Relaxed point defects in Sr3MoO6 (R-3)

Each is one defect in a periodic cell, named by the atoms that it adds and removes. Nearby atoms may have rearranged, and its site needn't be the most stable one. Unless it was free, the lattice is the bulk crystal's, which may come from another functional.

O in place of one Mo atom (Mo5O37Sr18, charge +2), loosely relaxed in r2SCAN:
60
Lattice="4.909 -8.5026 0 -4.909 -8.5026 0 0 0 -11.4488" pbc="T T T"
O -0.285 -16.284 -11.042
O 1.546 -11.47 -10.672
O -1.008 -12.525 -10.603
O -0.677 -9.719 -10.569
O 0.71 -15.601 -10.218
O 3.426 -7.976 -10.215
Sr 1.463 -3.684 -10.08
Sr 0.841 -7.837 -9.99
Sr -2.477 -5.187 -9.943
Mo -0.03 -11.228 -9.567
Sr 3.301 -10.356 -9.183
Sr -2.482 -8.739 -9.121
O 1.461 -5.771 -8.875
Sr -1.065 -14.392 -8.846
O -1.049 -6.816 -8.808
O -0.616 -4.068 -8.776
O -1.702 -11.026 -8.543
O 1.015 -9.935 -8.533
O 0.594 -12.654 -8.417
Mo -0.016 -5.602 -7.631
O 3.924 -9.725 -6.862
O -3.299 -8.669 -6.816
O -0.637 -15.465 -6.716
O 0.591 -7.084 -6.606
O -1.549 -5.418 -6.539
O 0.983 -4.429 -6.528
Sr -2.406 -10.961 -6.205
Sr 1.53 -9.381 -6.175
Sr 0.952 -13.661 -6.092
Mo -4.904 -8.501 -5.719
Sr -0.934 -3.34 -5.354
Sr -1.507 -7.611 -5.275
Sr 2.428 -6.04 -5.211
O -0.96 -12.573 -4.955
O 1.572 -11.567 -4.948
O -0.552 -9.897 -4.886
O 0.63 -1.535 -4.713
O 3.329 -8.343 -4.609
O -3.901 -7.272 -4.603
Mo 0.041 -11.387 -3.83
O -0.575 -4.364 -3.053
O -1.04 -7.084 -2.921
O 1.68 -6.03 -2.914
O 0.608 -12.924 -2.722
O -1.492 -11.19 -2.664
O 1.063 -10.205 -2.646
Sr 1.006 -2.53 -2.523
Sr -3.387 -6.715 -2.25
Sr 2.569 -8.278 -2.246
Mo 0.016 -5.811 -1.909
Sr 2.499 -11.854 -1.525
Sr -0.854 -9.164 -1.479
Sr -1.51 -13.266 -1.438
O -3.393 -9.045 -1.014
O 0.666 -7.314 -0.883
O 0.973 -4.509 -0.856
O -1.582 -5.573 -0.798
O -0.669 -1.567 -0.833
O -0.626 -15.451 -0.705
O 0.688 -1.489 -0.255

O in place of one Mo atom (Mo5O37Sr18, charge -2, atomic moments summing to 1.7 μB), loosely relaxed in r2SCAN:
60
Lattice="4.909 -8.5026 0 -4.909 -8.5026 0 0 0 -11.4488" pbc="T T T"
O 1.571 -11.633 -10.666
O -0.584 -9.908 -10.71
O 0.845 -15.447 -10.556
O -1.009 -12.663 -10.589
O 0.676 -1.89 -10.436
O 3.047 -8.157 -10.041
Sr 0.745 -7.956 -9.958
Sr -2.429 -5.271 -9.968
Sr 1.556 -3.908 -9.842
Mo 0.001 -11.359 -9.56
Sr -2.647 -8.944 -9.592
Sr 3.471 -10.384 -9.395
Sr -1 -14.727 -9.03
O -1.115 -6.911 -8.654
O -0.641 -4.266 -8.675
O 1.471 -5.996 -8.619
O 0.623 -12.857 -8.485
O -1.619 -11.077 -8.533
O 0.982 -10.098 -8.528
Mo -0.086 -5.699 -7.549
O -3.375 -8.677 -6.925
O -0.671 -15.463 -6.751
O 3.935 -9.793 -6.831
O 0.938 -4.433 -6.462
O 0.536 -7.16 -6.419
Sr -2.495 -10.953 -6.258
O -1.547 -5.451 -6.335
Sr 0.932 -13.667 -6.176
Sr 1.57 -9.414 -6.228
Mo 0.006 -0.03 -5.76
Sr -1.572 -7.688 -5.308
Sr 2.429 -6.032 -5.266
Sr -0.872 -3.33 -5.163
O -0.989 -12.555 -5.075
O -0.591 -9.911 -5.065
O 1.569 -11.591 -5.038
O 3.291 -8.317 -4.66
O -3.904 -7.223 -4.674
O 0.657 -1.43 -4.682
Mo -0.02 -11.359 -3.917
O -0.861 -6.862 -3.058
O 1.05 -10.136 -2.872
O 1.72 -5.846 -2.92
O 0.546 -12.862 -2.829
O -0.513 -4.077 -2.848
O -1.487 -11.104 -2.75
Sr -3.257 -6.623 -2.35
Sr 2.529 -8.153 -2.297
Mo 0.079 -5.631 -1.894
Sr -0.733 -9.051 -1.589
Sr -1.516 -13.158 -1.469
Sr 2.343 -11.801 -1.538
Sr 0.821 -2.071 -1.495
O -0.476 -15.333 -1.052
O -2.89 -8.593 -1.148
O 3.511 -9.871 -1.012
O 0.652 -7.174 -0.85
O -1.541 -5.465 -0.825
O 1.071 -4.472 -0.727
O 0.003 -16.184 -0.007

O in place of one Mo atom (Mo5O37Sr18, charge -4), loosely relaxed in r2SCAN:
60
Lattice="4.909 -8.5026 0 -4.909 -8.5026 0 0 0 -11.4488" pbc="T T T"
O -0.394 -15.971 -11.266
O 1.445 -11.798 -10.759
O -0.532 -9.996 -10.799
O -1.127 -12.814 -10.605
O 0.683 -1.914 -10.561
O 0.759 -15.411 -10.546
Sr -2.672 -8.921 -10.024
Sr 3.384 -10.359 -9.924
Sr -2.506 -5.316 -9.914
Sr 1.472 -3.929 -9.946
Sr 0.72 -8.04 -9.83
Mo -0.106 -11.493 -9.604
Sr -1.078 -14.899 -8.946
O 2.751 -8.43 -8.885
O -1.77 -11.119 -8.686
O 1.41 -5.926 -8.679
O -0.715 -4.224 -8.68
O -1.115 -6.898 -8.623
O 0.531 -12.97 -8.501
O 0.765 -10.317 -8.492
Mo -0.087 -5.639 -7.571
O -3.262 -8.598 -6.7
O -0.591 -15.46 -6.623
Sr 1.83 -9.271 -6.579
O -0.711 -1.34 -6.617
O 0.965 -4.382 -6.489
Sr -2.456 -10.895 -6.386
O 0.595 -7.094 -6.438
O -1.51 -5.416 -6.301
Sr 0.981 -13.674 -6.145
Mo -4.798 -8.509 -5.578
Sr 2.466 -5.986 -5.255
O -0.97 -12.497 -5.212
O 1.633 -11.52 -5.17
O -0.5 -9.868 -5.227
Sr -1.466 -7.64 -5.248
Sr -0.817 -3.294 -5.141
O 3.331 -8.249 -4.601
O -3.797 -7.174 -4.514
O 0.692 -1.376 -4.397
Mo 0.049 -11.277 -4.066
O 0.572 -12.852 -2.995
O 1.092 -10.122 -2.975
O -0.807 -6.922 -2.969
O -1.422 -11.04 -2.89
O 1.74 -5.857 -2.923
O -0.569 -4.173 -2.884
Sr 2.568 -8.197 -2.291
Sr -3.219 -6.664 -2.196
Mo 0.121 -5.633 -1.857
Sr -1.47 -13.076 -1.556
Sr 2.323 -11.842 -1.616
Sr -0.633 -9.07 -1.606
Sr 0.707 -1.922 -1.59
O -0.536 -15.315 -1.122
O 3.365 -9.919 -0.972
O -2.781 -8.633 -1.047
O 1.112 -4.363 -0.855
O 0.738 -7.131 -0.752
O -1.464 -5.459 -0.739

O in place of one Mo atom (Mo5O37Sr18, charge -6), loosely relaxed in r2SCAN:
60
Lattice="4.909 -8.5026 0 -4.909 -8.5026 0 0 0 -11.4488" pbc="T T T"
O 1.438 -11.622 -10.78
O -0.663 -9.856 -10.652
O -1.074 -12.646 -10.641
Sr -3.078 -8.877 -10.581
O -3.864 -6.747 -10.63
O 2.925 -8.166 -10.105
Sr -2.347 -5.183 -10.028
Sr 1.475 -3.799 -9.923
Sr 0.658 -7.961 -9.774
Mo -0.007 -11.368 -9.573
Sr -0.832 -14.788 -9.277
Sr 3.495 -10.261 -9.093
O 0.953 -1.789 -8.953
O 0.787 -12.866 -8.567
O -1.086 -6.802 -8.575
O 1.461 -5.851 -8.605
O -0.666 -4.172 -8.557
O 0.955 -10.071 -8.486
O -1.426 -11.473 -8.413
Mo -0.087 -5.616 -7.519
O -0.746 -15.388 -6.773
Sr -2.928 -10.661 -6.803
O 3.921 -9.732 -6.688
O -3.417 -8.325 -6.706
O 0.534 -7.093 -6.365
O 0.913 -4.361 -6.368
Sr 0.918 -13.65 -6.295
O -1.569 -5.409 -6.263
Sr 1.545 -9.303 -6.161
Mo -0.073 -16.837 -5.614
O 1.554 -11.546 -5.216
Sr -1.619 -7.606 -5.19
Sr 2.432 -5.927 -5.213
Sr -0.937 -3.281 -5.197
O -0.951 -12.502 -5.125
O -0.576 -9.813 -4.997
O 3.23 -8.178 -4.659
O 0.638 -1.382 -4.655
O -4.019 -7.101 -4.517
Mo 0.032 -11.366 -4
O -0.813 -6.866 -3.012
O 1.546 -5.487 -3.046
O 0.639 -12.833 -2.933
O 1.208 -10.19 -2.906
O -0.644 -4.009 -2.927
O -1.366 -11.12 -2.763
Sr 1.159 -2.289 -2.457
Sr -3.475 -6.714 -2.044
Mo 0.093 -5.606 -1.896
O -0.816 -15.327 -1.765
Sr -0.518 -9.004 -1.709
Sr 2.393 -11.85 -1.595
Sr -1.475 -13.227 -1.514
O -2.757 -8.86 -1.538
Sr 2.947 -8.522 -1.011
O -1.531 -5.433 -0.874
O 0.723 -7.073 -0.794
O 1.05 -4.358 -0.79
O 0.021 -1.404 -0.555
O -1.111 -2.237 -0.025

O in place of one Mo atom (Mo5O37Sr18, charge -8), loosely relaxed in r2SCAN:
60
Lattice="4.909 -8.5026 0 -4.909 -8.5026 0 0 0 -11.4488" pbc="T T T"
Mo 4.869 -8.506 -11.434
O -1.095 -12.663 -10.69
O 1.534 -11.48 -10.723
O -0.792 -9.8 -10.665
O 3.286 -8.35 -10.396
O 0.529 -1.461 -10.371
O -3.999 -7.28 -10.273
Sr 0.867 -8.034 -10.001
Sr -2.53 -5.289 -10.02
Sr 1.501 -3.697 -9.986
Mo -0.065 -11.35 -9.593
Sr -1.012 -14.7 -9.05
O 1.512 -5.933 -9.114
Sr -2.499 -8.877 -9.009
O -1.023 -6.881 -8.986
O -0.623 -4.252 -9.006
Sr 3.239 -10.56 -8.907
O 0.587 -12.817 -8.692
O -1.673 -11.222 -8.594
O 0.78 -10.016 -8.589
Mo 0.029 -5.691 -7.799
O 4.07 -9.515 -7.107
O -0.956 -14.277 -6.873
O 2.172 -11.573 -6.924
O 1.041 -4.38 -6.927
O -2.155 -8.93 -6.833
O 0.743 -7.127 -6.826
O -1.372 -5.503 -6.623
Sr 1.755 -9.376 -6.177
Sr 1.067 -13.458 -6.057
Sr -2.038 -11.104 -6.148
Sr -0.757 -3.06 -5.676
Sr -1.345 -7.569 -5.25
Sr 2.398 -5.876 -5.262
O -0.343 -9.847 -4.618
O 1.207 -2.45 -4.586
O -0.747 -12.533 -4.491
O 2.564 -8.031 -4.462
O -3.339 -6.655 -4.498
O 1.841 -11.41 -4.191
Mo 0.158 -11.238 -3.498
O -0.641 -4.204 -2.952
O -0.869 -6.946 -2.862
O 1.62 -5.735 -2.859
O -1.481 -11.017 -2.361
Sr 1.02 -2.302 -2.391
Sr 2.373 -8.079 -2.257
Sr -3.357 -6.443 -2.299
O 0.634 -12.731 -2.22
O 0.95 -10.003 -2.158
Mo 0.011 -5.59 -1.896
Sr 2.578 -11.627 -1.452
Sr -1.533 -13.242 -1.447
Sr -0.989 -8.916 -1.365
O 4 -9.676 -1.241
O -0.609 -15.504 -1.086
O -3.383 -8.648 -1.128
O -1.602 -5.41 -0.766
O 0.95 -4.254 -0.797
O 0.637 -7.061 -0.725

O in place of one Mo atom (Mo5O37Sr18, charge +3, atomic moments summing to 0.9 μB), loosely relaxed in r2SCAN:
60
Lattice="4.909 -8.5026 0 -4.909 -8.5026 0 0 0 -11.4488" pbc="T T T"
O -0.262 -16.323 -11.056
O 1.556 -11.444 -10.659
O -0.99 -12.548 -10.585
O -0.687 -9.724 -10.57
O 3.457 -8.033 -10.252
O 0.741 -15.652 -10.247
Sr 0.853 -7.85 -9.965
Sr 1.485 -3.727 -10.027
Sr -2.468 -5.181 -9.926
Mo -0.032 -11.232 -9.558
Sr 3.273 -10.38 -9.101
Sr -2.435 -8.724 -9.063
Sr -1.036 -14.429 -8.866
O -1.03 -6.805 -8.808
O 1.485 -5.794 -8.837
O -0.602 -4.066 -8.764
O -1.708 -11.032 -8.545
O 0.979 -9.934 -8.503
O 0.601 -12.659 -8.416
Mo -0.017 -5.606 -7.612
O 3.901 -9.717 -6.843
O -3.306 -8.659 -6.807
O -0.637 -15.462 -6.721
O 0.576 -7.08 -6.577
O -1.562 -5.419 -6.54
O 0.972 -4.42 -6.514
Sr -2.412 -10.956 -6.224
Sr 0.938 -13.651 -6.095
Sr 1.511 -9.362 -6.149
Mo -0.004 -16.988 -5.721
Sr -0.964 -3.332 -5.373
Sr -1.52 -7.6 -5.269
Sr 2.422 -6.028 -5.222
O -0.983 -12.557 -4.931
O 1.55 -11.562 -4.943
O -0.58 -9.891 -4.863
O 0.622 -1.534 -4.732
O 3.323 -8.319 -4.612
O -3.912 -7.265 -4.6
Mo 0.03 -11.375 -3.837
O -0.626 -4.35 -3.04
O -1.019 -7.074 -2.907
O 1.66 -5.959 -2.911
O 0.602 -12.919 -2.713
O 1.08 -10.185 -2.656
Sr 1.07 -2.647 -2.684
O -1.462 -11.178 -2.608
Sr 2.545 -8.23 -2.302
Sr -3.379 -6.667 -2.296
Mo 0.002 -5.792 -1.88
Sr 2.448 -11.857 -1.52
Sr -0.797 -9.16 -1.471
Sr -1.499 -13.266 -1.406
O -3.421 -9.143 -1.084
O 0.686 -7.271 -0.867
O -0.605 -1.587 -0.923
O -1.59 -5.573 -0.789
O 0.949 -4.452 -0.847
O -0.589 -15.508 -0.733
O 0.651 -1.458 -0.338

O in place of one Mo atom (Mo5O37Sr18, charge +1, atomic moments summing to 0.9 μB), loosely relaxed in r2SCAN:
60
Lattice="4.909 -8.5026 0 -4.909 -8.5026 0 0 0 -11.4488" pbc="T T T"
O -0.089 -16.176 -11.167
O 1.482 -11.483 -10.663
O -1.087 -12.581 -10.579
O -0.725 -9.771 -10.589
O -4.015 -7.007 -10.387
Sr 1.44 -3.704 -10.063
O 3.096 -8.203 -9.949
Sr 0.775 -7.878 -9.943
Sr -2.472 -5.166 -9.944
Mo -0.106 -11.287 -9.55
Sr 3.194 -10.375 -9.11
Sr -2.527 -8.728 -9.148
Sr -1.062 -14.656 -9.017
O 1.438 -5.769 -8.826
O -1.095 -6.805 -8.735
O -0.62 -4.08 -8.732
O -1.793 -11.03 -8.562
O 0.525 -12.747 -8.461
O 0.865 -10.037 -8.438
Mo -0.03 -5.59 -7.61
O 3.899 -9.736 -6.807
O -3.318 -8.672 -6.835
O -0.654 -15.486 -6.73
O 0.58 -7.08 -6.56
O -1.559 -5.403 -6.48
O 0.969 -4.416 -6.481
Sr 0.919 -13.658 -6.157
Sr -2.405 -10.959 -6.214
Sr 1.531 -9.344 -6.139
Mo 4.905 -8.496 -5.715
Sr -1.528 -7.606 -5.282
Sr -0.935 -3.335 -5.316
Sr 2.435 -6.032 -5.214
O 1.566 -11.564 -4.992
O -0.953 -12.569 -4.94
O -0.555 -9.888 -4.886
O 0.658 -1.525 -4.718
O 3.352 -8.321 -4.567
O -3.9 -7.245 -4.623
Mo 0.067 -11.377 -3.835
O -0.571 -4.34 -3.035
O -0.997 -7.063 -2.93
O 1.708 -6.008 -2.905
O 0.665 -12.881 -2.721
O -1.438 -11.179 -2.652
O 1.109 -10.169 -2.679
Sr 1.058 -2.55 -2.556
Sr -3.345 -6.68 -2.283
Sr 2.632 -8.231 -2.164
Mo 0.036 -5.789 -1.894
Sr 2.528 -11.797 -1.498
Sr -0.821 -9.147 -1.496
Sr -1.472 -13.247 -1.43
O -3.343 -9.036 -1.178
O 0.665 -7.285 -0.858
O 1.006 -4.49 -0.86
O -0.593 -1.576 -0.882
O -0.499 -15.364 -0.795
O -1.547 -5.527 -0.791
O 0.775 -1.446 -0.34

O in place of one Mo atom (Mo5O37Sr18, charge -1, atomic moments summing to 2.5 μB), loosely relaxed in r2SCAN:
60
Lattice="4.909 -8.5026 0 -4.909 -8.5026 0 0 0 -11.4488" pbc="T T T"
O 0.038 -16.183 -11.442
O 1.546 -11.592 -10.653
O -0.609 -9.862 -10.69
O -1.034 -12.633 -10.582
O 0.568 -1.834 -10.607
O 0.824 -15.428 -10.514
O 3.079 -8.159 -10.008
Sr -2.45 -5.247 -9.956
Sr 0.742 -7.939 -9.947
Sr 1.497 -3.857 -9.929
Mo -0.032 -11.333 -9.553
Sr -2.666 -8.915 -9.585
Sr 3.42 -10.416 -9.321
Sr -1.005 -14.665 -8.992
O -1.115 -6.895 -8.682
O 1.468 -5.945 -8.695
O -0.632 -4.233 -8.696
O -1.685 -11.041 -8.562
O 0.591 -12.808 -8.458
O 0.958 -10.073 -8.508
Mo -0.074 -5.682 -7.571
O -3.38 -8.7 -6.887
O 3.938 -9.8 -6.807
O -0.665 -15.474 -6.724
O 0.555 -7.148 -6.473
O 0.944 -4.44 -6.476
O -1.551 -5.446 -6.381
Sr 0.929 -13.663 -6.153
Sr -2.482 -10.96 -6.249
Sr 1.566 -9.403 -6.201
Mo 0.006 -0.03 -5.729
Sr -1.558 -7.676 -5.327
Sr 2.424 -6.037 -5.244
Sr -0.885 -3.338 -5.201
O -0.986 -12.555 -5.029
O 1.563 -11.578 -5.012
O -0.582 -9.904 -5.019
O -3.887 -7.232 -4.653
O 3.298 -8.322 -4.635
O 0.649 -1.448 -4.62
Mo -0.004 -11.359 -3.894
O -0.892 -6.926 -3.031
O 1.725 -5.914 -2.912
O -0.526 -4.162 -2.915
O 0.567 -12.854 -2.799
O 1.055 -10.144 -2.798
O -1.5 -11.099 -2.726
Sr -3.269 -6.592 -2.347
Sr 2.584 -8.189 -2.248
Mo 0.081 -5.674 -1.903
Sr 0.888 -2.186 -1.89
Sr -0.726 -9.063 -1.577
Sr -1.495 -13.185 -1.463
Sr 2.397 -11.803 -1.509
O -2.927 -8.652 -1.052
O -0.462 -15.335 -1.023
O 3.71 -9.915 -1.048
O 0.665 -7.199 -0.84
O -1.526 -5.492 -0.814
O 1.069 -4.456 -0.799

O in place of one Mo atom (Mo5O37Sr18, charge -3, atomic moments summing to 0.9 μB), loosely relaxed in r2SCAN:
60
Lattice="4.909 -8.5026 0 -4.909 -8.5026 0 0 0 -11.4488" pbc="T T T"
O -0.082 -16.152 -11.382
O 1.496 -11.72 -10.772
O -0.533 -9.906 -10.734
O -1.042 -12.68 -10.566
O 0.78 -15.374 -10.532
O 0.759 -1.908 -10.461
Sr -2.44 -5.258 -9.952
Sr 3.435 -10.328 -9.909
O 3.024 -8.056 -9.929
Sr 0.741 -7.931 -9.919
Sr -2.626 -8.893 -9.825
Sr 1.554 -3.902 -9.822
Mo 0.008 -11.365 -9.579
Sr -1.008 -14.683 -8.937
O -0.656 -4.252 -8.668
O -1.595 -11.043 -8.557
O 1.049 -10.116 -8.599
O -1.119 -6.889 -8.641
O 1.463 -5.967 -8.576
O 0.647 -12.833 -8.47
Mo -0.104 -5.672 -7.54
O 3.984 -9.788 -6.75
O -3.367 -8.623 -6.843
O -0.672 -15.448 -6.686
O 0.534 -7.158 -6.413
O 0.932 -4.409 -6.443
Sr -2.512 -10.917 -6.301
Sr 1.597 -9.423 -6.284
O -1.542 -5.44 -6.3
Sr 0.943 -13.686 -6.131
Mo 0.014 -0.029 -5.698
Sr -1.561 -7.678 -5.265
Sr 2.413 -6.031 -5.231
Sr -0.867 -3.301 -5.162
O -1.013 -12.538 -5.145
O 1.569 -11.591 -5.064
O -0.592 -9.913 -5.117
O 3.279 -8.307 -4.623
O -3.892 -7.213 -4.588
O 0.678 -1.422 -4.607
Mo -0.046 -11.363 -3.952
O -0.857 -6.918 -3.007
O 0.499 -12.901 -2.901
O 1.019 -10.159 -2.924
O 1.747 -5.884 -2.879
O -0.494 -4.169 -2.895
O -1.506 -11.111 -2.784
Sr -3.251 -6.68 -2.257
Sr 2.567 -8.254 -2.246
Mo 0.103 -5.659 -1.871
Sr 2.355 -11.854 -1.651
Sr -0.702 -9.069 -1.593
Sr -1.516 -13.147 -1.456
Sr 0.787 -2.013 -1.5
O -0.528 -15.352 -1.039
O 3.481 -9.988 -1.034
O -2.827 -8.598 -1.011
O 0.677 -7.196 -0.817
O -1.514 -5.474 -0.795
O 1.066 -4.464 -0.725

O in place of one Mo atom (Mo5O37Sr18, charge -7, atomic moments summing to 0.9 μB), relaxed in r2SCAN:
60
Lattice="4.909 -8.5026 0 -4.909 -8.5026 0 0 0 -11.4488" pbc="T T T"
Mo -0.007 -16.985 -11.416
O -1.018 -12.584 -10.706
O 1.621 -11.46 -10.682
O -0.69 -9.791 -10.687
O 3.368 -8.302 -10.295
O -3.932 -7.238 -10.316
O 0.594 -1.421 -10.315
Sr 0.949 -7.986 -10.014
Sr -2.452 -5.257 -9.984
Sr 1.559 -3.663 -9.992
Mo -0.008 -11.299 -9.574
Sr -0.938 -14.62 -9.128
Sr -2.382 -8.82 -9.092
O 1.582 -5.884 -9.063
Sr 3.325 -10.529 -8.979
O -0.93 -6.859 -9.019
O -0.528 -4.221 -8.986
O 0.639 -12.768 -8.656
O -1.605 -11.188 -8.557
O 0.837 -9.959 -8.578
Mo 0.074 -5.679 -7.781
O 2.378 -11.521 -7.032
O -0.783 -14.58 -6.928
O -2.382 -8.84 -6.89
O 3.893 -9.849 -6.848
O 0.727 -7.147 -6.814
O 1.055 -4.424 -6.784
O -1.405 -5.522 -6.7
Sr 1.057 -13.404 -6.123
Sr -2.284 -10.982 -6.102
Sr 1.616 -9.439 -6.096
Sr -0.82 -3.306 -5.398
Sr -1.437 -7.552 -5.292
Sr 2.529 -5.991 -5.338
O -0.859 -12.514 -4.613
O -0.477 -9.845 -4.642
O 2.559 -8.109 -4.466
O -3.331 -6.493 -4.513
O 1.026 -2.237 -4.508
O 1.704 -11.462 -4.338
Mo 0.051 -11.273 -3.554
O -0.891 -6.944 -2.878
O 1.591 -5.737 -2.907
O -0.67 -4.185 -2.923
O -1.522 -11.057 -2.377
O 0.567 -12.74 -2.3
O 0.925 -10.025 -2.268
Sr 2.376 -8.105 -2.272
Sr -3.362 -6.442 -2.308
Sr 0.976 -2.306 -2.312
Mo 0.003 -5.61 -1.903
Sr 2.508 -11.634 -1.462
Sr -1.566 -13.276 -1.435
Sr -0.975 -8.929 -1.403
O -0.614 -15.517 -1.074
O 3.968 -9.692 -1.132
O -3.382 -8.661 -1.127
O 0.641 -7.082 -0.755
O -1.614 -5.415 -0.776
O 0.956 -4.306 -0.774

Sr in place of one O atom (Mo6O35Sr19, charge +2), loosely relaxed in r2SCAN:
60
Lattice="4.909 -8.5026 0 -4.909 -8.5026 0 0 0 -11.4488" pbc="T T T"
Mo -4.852 -8.569 -11.39
O -0.959 -12.308 -10.791
O 1.674 -11.497 -10.573
O -0.571 -9.698 -10.561
O -3.788 -7.306 -10.356
O 0.659 -1.462 -10.28
Sr 0.982 -7.907 -10.171
O 3.48 -8.299 -10.029
Sr -2.34 -5.335 -9.961
Sr 1.615 -3.679 -9.941
Sr -0.764 -14.421 -9.822
Mo 0.072 -11.178 -9.552
Sr 3.452 -10.603 -9.084
Sr -2.417 -8.8 -8.976
O -0.811 -6.936 -8.807
O 1.762 -5.924 -8.765
O -0.453 -4.285 -8.79
O 0.595 -12.836 -8.589
O -1.494 -11.065 -8.449
O 1.11 -9.945 -8.444
Sr 2.925 -7.792 -7.68
Mo 0.078 -5.712 -7.653
O 3.845 -9.831 -6.736
O -3.274 -8.712 -6.633
O -1.498 -5.547 -6.59
O 0.763 -7.199 -6.53
O 0.989 -4.486 -6.511
Sr 0.92 -13.579 -6.291
Sr -2.447 -11.029 -6.182
Sr 1.431 -9.607 -5.94
Mo -4.782 -8.571 -5.452
Sr -0.959 -3.472 -5.322
Sr -1.468 -7.605 -5.248
Sr 2.324 -5.871 -5.053
O -0.976 -12.613 -4.947
O 1.517 -11.7 -4.868
O -0.657 -9.94 -4.9
O 3.31 -8.115 -4.761
O -3.981 -7.068 -4.694
O 0.585 -1.741 -4.659
Mo -0.072 -11.408 -3.76
O -1.091 -6.94 -2.954
O -0.665 -4.199 -2.963
O 1.553 -5.863 -2.896
O -1.632 -11.141 -2.684
O 0.94 -10.097 -2.734
O 0.49 -12.791 -2.583
Sr 2.441 -8.138 -2.329
Sr -3.463 -6.53 -2.308
Sr 0.846 -2.356 -2.315
Mo -0.108 -5.663 -1.87
Sr -1.646 -13.254 -1.494
Sr 2.382 -11.666 -1.455
Sr -0.985 -9.067 -1.485
O -3.453 -8.735 -1.187
O 3.879 -9.697 -1.023
O -0.692 -15.486 -0.856
O 0.564 -7.221 -0.918
O -1.693 -5.459 -0.828
O 0.876 -4.422 -0.753

Sr in place of one O atom (Mo6O35Sr19, charge +4), loosely relaxed in r2SCAN:
60
Lattice="4.909 -8.5026 0 -4.909 -8.5026 0 0 0 -11.4488" pbc="T T T"
Mo -4.853 -8.538 -11.378
O -0.935 -12.255 -10.804
O 1.698 -11.515 -10.557
O -0.525 -9.682 -10.576
O -3.811 -7.289 -10.325
O 0.679 -1.466 -10.314
Sr 0.988 -7.857 -10.189
O 3.496 -8.26 -9.987
Sr -2.35 -5.327 -9.957
Sr -0.782 -14.388 -9.859
Sr 1.633 -3.676 -9.896
Mo 0.099 -11.168 -9.576
Sr 3.474 -10.583 -9.148
Sr -2.365 -8.805 -9.074
O -0.811 -6.912 -8.781
O -0.462 -4.277 -8.776
O 1.766 -5.883 -8.692
O 0.564 -12.835 -8.573
O -1.453 -11.023 -8.453
O 1.17 -9.893 -8.468
Sr 2.801 -7.752 -7.677
Mo 0.033 -5.677 -7.634
O 3.996 -9.803 -6.721
O -3.401 -8.749 -6.744
O -1.524 -5.533 -6.553
O 0.716 -7.17 -6.508
O 0.918 -4.421 -6.475
Sr 0.915 -13.591 -6.269
Sr -2.384 -11.092 -6.257
Sr 1.364 -9.656 -6
Mo -4.751 -8.765 -5.489
O 3.382 -7.918 -5.191
Sr -1.458 -7.633 -5.248
Sr -0.974 -3.528 -5.191
O -0.96 -12.647 -4.991
Sr 2.197 -5.793 -5.005
O 1.522 -11.718 -4.929
O -0.689 -9.965 -4.945
O -3.969 -7.259 -4.722
O 0.538 -1.599 -4.387
Mo -0.087 -11.422 -3.77
O -1.072 -6.922 -2.981
O -0.611 -4.179 -2.894
O 0.949 -10.116 -2.814
O 1.574 -5.878 -2.834
O -1.632 -11.167 -2.724
O 0.495 -12.805 -2.63
Sr 2.446 -8.138 -2.321
Sr -3.453 -6.547 -2.327
Sr 0.866 -2.421 -2.065
Mo -0.104 -5.699 -1.826
Sr -1.627 -13.266 -1.483
Sr 2.367 -11.679 -1.451
Sr -0.988 -9.08 -1.511
O -3.452 -8.708 -1.162
O 3.846 -9.684 -0.968
O -0.692 -15.48 -0.868
O 0.56 -7.284 -0.943
O -1.695 -5.49 -0.827
O 0.89 -4.508 -0.661

Sr in place of one O atom (Mo6O35Sr19, charge +3, atomic moments summing to 0.6 μB), loosely relaxed in r2SCAN:
60
Lattice="4.909 -8.5026 0 -4.909 -8.5026 0 0 0 -11.4488" pbc="T T T"
Mo -4.856 -8.559 -11.386
O -0.944 -12.285 -10.799
O 1.691 -11.503 -10.559
O -0.549 -9.692 -10.568
O -3.797 -7.3 -10.348
O 0.66 -1.464 -10.289
Sr 0.985 -7.886 -10.184
O 3.485 -8.283 -10.007
Sr -2.344 -5.331 -9.959
Sr 1.628 -3.676 -9.929
Sr -0.768 -14.406 -9.844
Mo 0.086 -11.171 -9.559
Sr 3.464 -10.594 -9.098
Sr -2.395 -8.804 -9.02
O -0.81 -6.927 -8.791
O -0.449 -4.286 -8.789
O 1.762 -5.907 -8.73
O 0.582 -12.836 -8.583
O 1.135 -9.925 -8.453
O -1.475 -11.049 -8.45
Sr 2.877 -7.773 -7.675
Mo 0.062 -5.695 -7.647
O 3.9 -9.808 -6.716
O -3.342 -8.72 -6.689
O -1.504 -5.535 -6.576
O 0.747 -7.181 -6.523
O 0.958 -4.456 -6.496
Sr 0.923 -13.582 -6.281
Sr -2.427 -11.042 -6.209
Sr 1.407 -9.62 -5.955
Mo -4.787 -8.65 -5.475
Sr -1.474 -7.616 -5.253
Sr -0.961 -3.493 -5.259
O -0.963 -12.624 -4.975
Sr 2.272 -5.839 -5.033
O 1.52 -11.708 -4.897
O -0.672 -9.946 -4.917
O 3.304 -8.069 -4.875
O -3.989 -7.153 -4.698
O 0.591 -1.684 -4.567
Mo -0.075 -11.415 -3.767
O -1.086 -6.933 -2.968
O 1.557 -5.862 -2.878
O -0.648 -4.19 -2.934
O 0.947 -10.111 -2.773
O -1.628 -11.156 -2.706
O 0.493 -12.797 -2.606
Sr 2.449 -8.137 -2.348
Sr -3.457 -6.536 -2.31
Sr 0.856 -2.39 -2.217
Mo -0.107 -5.68 -1.854
Sr -1.638 -13.263 -1.49
Sr -0.98 -9.073 -1.502
Sr 2.374 -11.673 -1.446
O -3.451 -8.73 -1.172
O 3.867 -9.691 -1.005
O -0.692 -15.487 -0.862
O 0.566 -7.244 -0.934
O -1.692 -5.473 -0.826
O 0.883 -4.455 -0.719
